Relaxed surfaces of Tl2Ge3SiGaBO12 (I-4)

Miller indices refer to the conventional cell with roughly a = 13.1 Å, c = 13.9 Å. A slab's termination, or an adsorbate's site, needn't be the most stable one. Unless it was free, the lattice is the bulk crystal's, which may come from another functional.

A (100) slab (8 B, 8 Ga, 24 Ge, 96 O, 8 Si and 16 Tl atoms), relaxed in r2SCAN with the first 74 atoms held:
160
Lattice="13.0451 0 0 0 13.9073 0 0 0 27.9079" pbc="T T F"
Ge 1.833 0.707 11.471
O 8.613 5.377 11.5
O 8.133 8.243 11.473
Si 8.411 9.828 11.494
O 3.493 0.329 11.597
O 1.695 4.568 11.612
O 11.541 0.64 11.652
O 1.334 2.286 11.964
Ge 4.933 2.939 12.028
O 9.879 10.185 12.013
Tl 1.637 10.414 12.027
O 11.774 11.621 12.027
Tl 8.175 0.004 12.101
Ge 1.548 6.234 12.076
Ge 11.662 7.674 12.24
O 0.959 13.267 12.196
Tl 11.711 3.494 12.33
Ge 7.858 4.015 12.282
Tl 5.114 6.949 12.346
O 5.743 12.618 12.303
O 6.093 4.248 12.374
O 12.126 9.339 12.388
O 7.277 10.546 12.426
Ga 8.751 6.894 12.508
Ge 12.267 13.2 12.526
B 2.003 3.463 12.593
O 12.926 6.508 12.603
Si 5.721 11.033 12.581
B 11.145 10.445 12.695
O 5.715 1.577 12.783
O 3.436 3.308 12.828
Ga 4.708 0.06 12.921
O 10.362 7.207 13.29
O 2.598 6.7 13.376
O 7.427 6.625 13.723
O 8.658 3.645 13.779
O 1.32 3.722 13.859
O 5.202 10.676 14.049
O 10.91 10.599 14.129
O 12.14 13.578 14.185
O 3.925 13.654 14.532
O 9.206 0.253 14.617
Ga 1.815 7.014 14.987
O 0.807 8.53 15.125
O 3.087 10.262 15.08
B 8.422 3.491 15.213
Si 0.801 4.079 15.327
B 4.52 10.416 15.315
O 6.642 13.461 15.305
Ge 7.3 6.247 15.382
Ga 10.816 13.847 15.4
O 7.442 2.385 15.52
O 12.291 3.592 15.482
O 0.429 11.202 15.534
O 0.78 5.664 15.605
Tl 7.857 10.447 15.578
Ge 11.71 10.968 15.626
Tl 1.408 13.903 15.562
Ge 7.906 0.72 15.667
O 5.564 6.314 15.711
Tl 11.392 6.958 15.807
Ge 4.975 13.187 15.832
O 9.689 3.232 15.895
Tl 4.886 3.46 15.881
O 7.794 4.668 15.881
O 5.189 9.24 15.944
Ge 1.589 9.893 15.88
O 3.03 7.283 16.311
O 8.026 7.594 16.256
O 4.827 11.522 16.296
O 11.435 1.29 16.435
Si 11.157 2.874 16.414
Ge 4.689 7.661 16.437
O 10.955 12.331 16.408
Tl 10.035 9.164 6.913
O 1.618 0.231 7.107
Tl 1.581 2.744 7.312
O 4.022 3.048 7.742
O 7.794 9.47 7.656
O 2.474 7.309 8.002
O 9.931 6.982 8.07
O 7.659 12.157 8.058
Tl 4.244 0.544 8.485
O 12.769 6.923 8.531
Ge 0.934 13.518 8.521
O 7.353 1.316 8.631
Si 7.375 10.636 8.642
O 9.386 3.448 8.689
Ga 8.22 13.671 8.702
O 6.671 4.013 8.776
Tl 7.563 7.056 8.846
O 12.225 13.639 8.816
O 1.293 11.827 8.922
Ge 4.898 3.821 8.98
Ge 1.133 7.772 9.001
O 5.765 10.63 9.013
Ge 11.15 6.468 9.129
O 0.935 9.519 9.072
B 1.826 10.596 9.069
B 10.644 3.535 9.222
Ge 7.856 2.859 9.32
Ga 3.694 6.924 9.268
O 11.311 4.715 9.415
O 3.156 10.42 9.368
O 11.37 2.414 9.606
O 4.456 5.383 9.647
O 9.658 0.017 9.706
O 1.559 0.724 9.743
O 4.729 8.3 9.776
Ge 11.245 0.678 9.889
Si 4.62 9.911 9.877
O 8.209 10.515 10.037
O 4.806 2.656 10.314
O 1.938 7.221 10.587
O 11.024 7.313 10.652
O 8.08 2.691 11.076
O 4.766 10.285 11.462
O 1.757 3.331 16.446
O 11.488 9.645 16.831
O 4.585 0.268 17.321
O 8.543 0.359 17.256
O 1.717 9.61 17.594
O 11.358 3.561 17.871
Si 1.902 2.957 18.031
Ge 8.323 7.632 18.019
O 1.794 1.346 18.132
O 9.91 6.971 18.202
O 4.963 7.678 18.165
O 8.198 9.367 18.302
O 2.066 12.337 18.261
O 3.367 3.466 18.54
O 8.257 11.668 18.493
Ge 11.712 9.812 18.588
Ga 2.828 13.878 18.64
B 8.923 10.488 18.686
O 5.587 2.565 18.836
B 4.697 3.643 18.839
Ge 8.418 13.422 18.779
Ge 5.389 0.818 18.907
O 0.757 3.676 18.895
Ge 1.624 10.774 18.928
O 5.229 4.874 18.986
Tl 12.004 0.103 19.062
O 7.343 6.685 19.092
O 12.897 10.966 19.132
Ga 11.348 6.717 19.206
O 10.182 10.402 19.219
Si 12.193 3.682 19.266
O 12.214 8.27 19.277
Ge 5.588 6.564 19.387
Tl 2.279 7.498 19.423
O 6.799 13.877 19.377
O 9.637 0.029 19.838
O 11.908 5.203 19.85
O 4.048 0.355 19.906
O 2.501 10.002 20.166
O 11.773 2.517 20.252
Tl 4.942 9.698 20.596
O 4.905 7.184 20.8
Tl 9.533 2.21 20.995
